Relaxed structures: Fm-3m ScN(100) on F-43m SiC(110)

4 cells of ScN(100) on 3 of SiC(110), with [001] along [001]; the film is strained by +2.5% and −3.4% in the plane and +0.6% along its normal. The learned potential PET-MAD placed the film on the substrate, for up to three pairs of terminations. DFT then relaxed up to 6 Å on each side of the interface, with the rest of the substrate held and the rest of the film rigid, and the same atoms of each slab alone.

The interface (36 C, 40 N, 40 Sc and 36 Si atoms), relaxed in r2SCAN+rVV10:
152
Lattice="0 4.3503 0 -9.2285 0 0 0 0 53.76" pbc="T T F"
C -6.155 1.129 7.241
C -3.079 1.129 7.241
C -0.002 1.129 7.241
Si -7.694 1.952 7.478
Si -4.618 1.952 7.478
Si -1.542 1.952 7.478
Si -6.154 0.003 8.709
Si -3.077 0.003 8.709
Si -0.001 0.003 8.709
C -7.692 3.291 8.747
C -4.616 3.291 8.747
C -1.54 3.291 8.747
C -6.154 1.085 10.292
C -3.078 1.085 10.292
C -0.002 1.085 10.292
Si -7.692 2.173 10.318
Si -4.616 2.173 10.318
Si -1.539 2.173 10.318
Si -6.153 0.003 11.832
Si -3.077 0.003 11.832
Si -0.001 0.003 11.832
C -7.692 3.267 11.836
C -4.616 3.267 11.836
C -1.54 3.267 11.836
C -6.152 1.088 13.371
C -3.076 1.088 13.371
C 0 1.088 13.371
Si -7.69 2.175 13.371
Si -4.614 2.175 13.371
Si -1.538 2.175 13.371
Si -6.152 0 14.909
Si -3.076 0 14.909
Si 0 0 14.909
C -7.69 3.263 14.909
C -4.614 3.263 14.909
C -1.538 3.263 14.909
C -6.152 1.088 16.447
C -3.076 1.088 16.447
C 0 1.088 16.447
Si -7.69 2.175 16.447
Si -4.614 2.175 16.447
Si -1.538 2.175 16.447
Si -6.152 0 17.985
Si -3.076 0 17.985
Si 0 0 17.985
C -7.69 3.263 17.985
C -4.614 3.263 17.985
C -1.538 3.263 17.985
C -6.145 1.087 19.543
C -3.083 1.087 19.543
C 0 1.105 19.495
Si -7.674 2.177 19.512
Si -4.614 2.188 19.549
Si -1.554 2.177 19.512
C -7.682 3.264 21.035
C -1.546 3.264 21.035
Si 0 4.327 20.971
Si -6.136 0.013 21.105
Si -3.091 0.013 21.106
C -4.614 3.264 21.105
C 0 1.076 22.509
Si -7.688 2.148 22.564
Si -1.539 2.148 22.565
C -6.152 1.135 22.684
C -3.075 1.135 22.686
Si -4.614 2.258 22.739
Si -9.227 4.047 23.684
C -7.711 3.207 24.064
C -1.515 3.208 24.066
C -4.614 3.499 24.148
Si -6.276 4.312 24.187
Si -2.951 4.312 24.188
N -6.755 0.299 26.011
N -2.472 0.298 26.013
Sc -6.92 2.377 26.257
Sc -2.32 2.377 26.261
Sc -0.005 0.18 26.388
Sc -4.615 0.183 26.451
N -9.225 2.271 26.516
N -4.608 2.285 26.595
N -0.003 0.182 28.558
N -6.933 2.397 28.578
Sc -4.617 2.381 28.627
N -2.296 2.397 28.578
Sc -0.001 2.371 28.584
Sc -6.905 0.206 28.666
N -4.617 0.184 28.658
Sc -2.326 0.206 28.667
N -6.931 0.208 30.822
N -2.3 0.208 30.822
Sc -4.616 0.205 30.881
Sc -0.001 0.202 30.872
Sc -6.928 2.379 30.872
N -4.615 2.368 30.915
Sc -2.304 2.379 30.873
N -0.001 2.369 30.892
Sc -6.923 0.202 33.116
N -4.616 0.202 33.116
Sc -2.308 0.202 33.116
N -0.001 0.202 33.116
N -6.923 2.378 33.116
Sc -4.616 2.378 33.116
N -2.308 2.378 33.116
Sc -0.001 2.378 33.116
N -6.923 0.202 35.38
Sc -4.616 0.202 35.38
N -2.308 0.202 35.38
Sc -0.001 0.202 35.38
Sc -6.923 2.378 35.38
N -4.616 2.378 35.38
Sc -2.308 2.378 35.38
N -0.001 2.378 35.38
Sc -6.923 0.202 37.645
N -4.616 0.202 37.645
Sc -2.308 0.202 37.645
N -0.001 0.202 37.645
N -6.923 2.378 37.645
Sc -4.616 2.378 37.645
N -2.308 2.378 37.645
Sc -0.001 2.378 37.645
N -6.923 0.202 39.909
Sc -4.616 0.202 39.909
N -2.308 0.202 39.909
Sc -0.001 0.202 39.909
Sc -6.923 2.378 39.909
N -4.616 2.378 39.909
Sc -2.308 2.378 39.909
N -0.001 2.378 39.909
Sc -6.923 0.202 42.174
N -4.616 0.202 42.174
Sc -2.308 0.202 42.174
N -0.001 0.202 42.174
N -6.923 2.378 42.174
Sc -4.616 2.378 42.174
N -2.308 2.378 42.174
Sc -0.001 2.378 42.174
Sc -9.224 0.202 44.398
N -6.926 0.203 44.415
Sc -4.61 0.202 44.398
N -2.312 0.203 44.415
Sc -6.917 2.377 44.398
N -4.619 2.378 44.415
Sc -2.303 2.377 44.398
N -0.005 2.378 44.415
Sc -6.922 0.2 46.581
N -4.615 0.202 46.607
Sc -2.308 0.2 46.581
N 0 0.202 46.607
N -6.922 2.377 46.607
Sc -4.615 2.375 46.581
N -2.308 2.377 46.607
Sc -0.001 2.375 46.581

The strained slab of Fm-3m ScN(100) alone (40 N and 40 Sc atoms), relaxed in r2SCAN+rVV10:
80
Lattice="0 4.3503 0 -9.2285 0 0 0 0 33.6" pbc="T T F"
N -6.922 0.237 6.694
Sc -4.615 0.236 6.699
N -2.308 0.237 6.694
Sc -0.001 0.236 6.699
Sc -6.922 2.412 6.699
N -4.615 2.412 6.694
Sc -2.308 2.412 6.699
N -0.001 2.412 6.694
Sc -6.922 0.236 8.89
N -4.615 0.236 8.882
Sc -2.308 0.236 8.89
N -0.001 0.236 8.882
N -6.922 2.412 8.882
Sc -4.615 2.412 8.89
N -2.308 2.412 8.882
Sc -0.001 2.412 8.89
N -6.922 0.236 11.14
Sc -4.615 0.236 11.14
N -2.308 0.236 11.14
Sc -0.001 0.236 11.14
Sc -6.922 2.412 11.14
N -4.615 2.412 11.14
Sc -2.308 2.412 11.14
N -0.001 2.412 11.14
Sc -6.922 0.236 13.383
N -4.615 0.236 13.383
Sc -2.308 0.236 13.383
N -0.001 0.236 13.383
N -6.922 2.412 13.383
Sc -4.615 2.412 13.383
N -2.308 2.412 13.383
Sc -0.001 2.412 13.383
N -6.922 0.236 15.648
Sc -4.615 0.236 15.648
N -2.308 0.236 15.648
Sc -0.001 0.236 15.648
Sc -6.922 2.412 15.648
N -4.615 2.412 15.648
Sc -2.308 2.412 15.648
N -0.001 2.412 15.648
Sc -6.922 0.236 17.913
N -4.615 0.236 17.913
Sc -2.308 0.236 17.913
N -0.001 0.236 17.913
N -6.922 2.412 17.913
Sc -4.615 2.412 17.913
N -2.308 2.412 17.913
Sc -0.001 2.412 17.913
N -6.922 0.236 20.177
Sc -4.615 0.236 20.177
N -2.308 0.236 20.177
Sc -0.001 0.236 20.177
Sc -6.922 2.412 20.177
N -4.615 2.412 20.177
Sc -2.308 2.412 20.177
N -0.001 2.412 20.177
Sc -6.922 0.236 22.442
N -4.615 0.236 22.442
Sc -2.308 0.236 22.442
N -0.001 0.236 22.442
N -6.922 2.412 22.442
Sc -4.615 2.412 22.442
N -2.308 2.412 22.442
Sc -0.001 2.412 22.442
Sc -9.223 0.236 24.666
N -6.925 0.237 24.683
Sc -4.609 0.236 24.666
N -2.311 0.237 24.683
Sc -6.916 2.411 24.666
N -4.618 2.412 24.683
Sc -2.302 2.411 24.666
N -0.004 2.412 24.683
Sc -6.922 0.234 26.849
Sc -2.308 0.234 26.849
Sc -4.615 2.409 26.849
Sc 0 2.409 26.849
N -4.614 0.236 26.875
N 0 0.236 26.875
N -6.921 2.411 26.875
N -2.307 2.411 26.875
